Relaxed structures: R-3m CdCN2(11-20) on I41/amd ThSiO4(100)

3 cells of CdCN2(11-20) on 2 of ThSiO4(100), with [1-100] along [001]; the film is strained by +3.5% and −2.3% in the plane and −0.3% along its normal. The learned potential PET-MAD placed the film on the substrate, for up to three pairs of terminations. DFT then relaxed up to 6 Å on each side of the interface, with the rest of the substrate held and the rest of the film rigid, and the same atoms of each slab alone.

The strained slab of R-3m CdCN2(11-20) alone (33 C, 33 Cd and 66 N atoms), relaxed in r2SCAN+rVV10:
132
Lattice="6.3307 0 0 0 14.249 0 0 0 30.72" pbc="T T F"
N 3.913 0.572 6.617
N 1.244 2.927 6.619
C 1.523 4.124 6.592
N 1.802 5.321 6.617
N 5.465 7.676 6.619
C 5.744 8.874 6.591
N 6.023 10.071 6.616
N 3.354 12.426 6.619
C 3.634 13.623 6.591
Cd 5.744 1.749 6.752
Cd 3.634 6.498 6.752
Cd 1.523 11.248 6.752
Cd 2.579 1.748 8.231
Cd 0.468 6.498 8.231
Cd 4.689 11.248 8.231
N 0.545 0.595 8.386
N 4.613 2.901 8.388
C 4.689 4.123 8.386
N 4.765 5.345 8.386
N 2.502 7.65 8.388
C 2.579 8.873 8.386
N 2.655 10.095 8.385
N 0.392 12.4 8.388
C 0.469 13.622 8.386
N 3.659 0.601 10.068
Cd 5.744 1.747 10.132
N 1.499 2.893 10.07
C 1.524 4.122 10.072
N 1.548 5.351 10.068
Cd 3.634 6.496 10.132
N 5.719 7.643 10.07
C 5.744 8.872 10.072
N 5.769 10.1 10.068
Cd 1.524 11.246 10.132
N 3.609 12.393 10.07
C 3.634 13.621 10.072
N 0.54 0.596 11.836
Cd 2.578 1.746 11.836
N 4.621 2.896 11.837
C 4.689 4.121 11.836
N 4.76 5.346 11.836
Cd 0.468 6.496 11.836
N 2.511 7.645 11.837
C 2.579 8.87 11.836
N 2.65 10.095 11.836
Cd 4.688 11.245 11.836
N 0.4 12.395 11.837
C 0.469 13.62 11.836
N 3.705 0.596 13.598
Cd 5.743 1.746 13.598
N 1.456 2.896 13.599
C 1.524 4.121 13.598
N 1.595 5.346 13.598
Cd 3.633 6.496 13.598
N 5.676 7.645 13.599
C 5.744 8.87 13.598
N 5.815 10.095 13.598
Cd 1.523 11.245 13.598
N 3.566 12.395 13.599
C 3.634 13.62 13.598
N 0.54 0.596 15.36
Cd 2.578 1.746 15.36
N 4.621 2.896 15.361
C 4.689 4.121 15.36
N 4.76 5.346 15.36
Cd 0.468 6.496 15.36
N 2.511 7.645 15.361
C 2.579 8.87 15.36
N 2.65 10.095 15.36
Cd 4.688 11.245 15.36
N 0.4 12.395 15.361
C 0.469 13.62 15.36
N 3.705 0.596 17.121
Cd 5.743 1.746 17.122
N 1.456 2.896 17.122
C 1.524 4.121 17.121
N 1.595 5.346 17.121
Cd 3.633 6.496 17.122
N 5.676 7.645 17.122
C 5.744 8.87 17.121
N 5.815 10.095 17.121
Cd 1.523 11.245 17.122
N 3.566 12.395 17.122
C 3.634 13.62 17.121
N 0.54 0.596 18.883
Cd 2.578 1.746 18.884
N 4.621 2.896 18.884
C 4.689 4.121 18.883
N 4.76 5.346 18.883
Cd 0.468 6.496 18.884
N 2.511 7.645 18.884
C 2.579 8.87 18.883
N 2.65 10.095 18.883
Cd 4.688 11.245 18.884
N 0.4 12.395 18.884
C 0.469 13.62 18.883
Cd 5.744 1.746 20.581
C 1.526 4.122 20.65
Cd 3.634 6.496 20.581
C 5.746 8.871 20.65
Cd 1.524 11.246 20.581
C 3.636 13.621 20.65
N 3.675 0.599 20.654
N 1.488 2.895 20.655
N 1.565 5.349 20.654
N 5.708 7.645 20.655
N 5.786 10.099 20.654
N 3.598 12.394 20.655
N 0.593 0.592 22.315
N 4.569 2.91 22.314
C 4.69 4.125 22.326
N 4.813 5.341 22.315
N 2.458 7.659 22.314
C 2.58 8.875 22.326
N 2.703 10.091 22.315
N 0.348 12.409 22.314
C 0.47 13.625 22.326
Cd 2.58 1.75 22.531
Cd 0.47 6.499 22.531
Cd 4.691 11.249 22.531
Cd 5.748 1.753 23.921
Cd 3.638 6.503 23.921
Cd 1.527 11.253 23.921
N 3.912 0.577 24.14
N 1.25 2.93 24.143
N 1.802 5.326 24.14
N 5.471 7.68 24.143
N 6.023 10.076 24.14
N 3.36 12.429 24.143
C 1.526 4.128 24.156
C 5.746 8.878 24.156
C 3.636 13.628 24.156
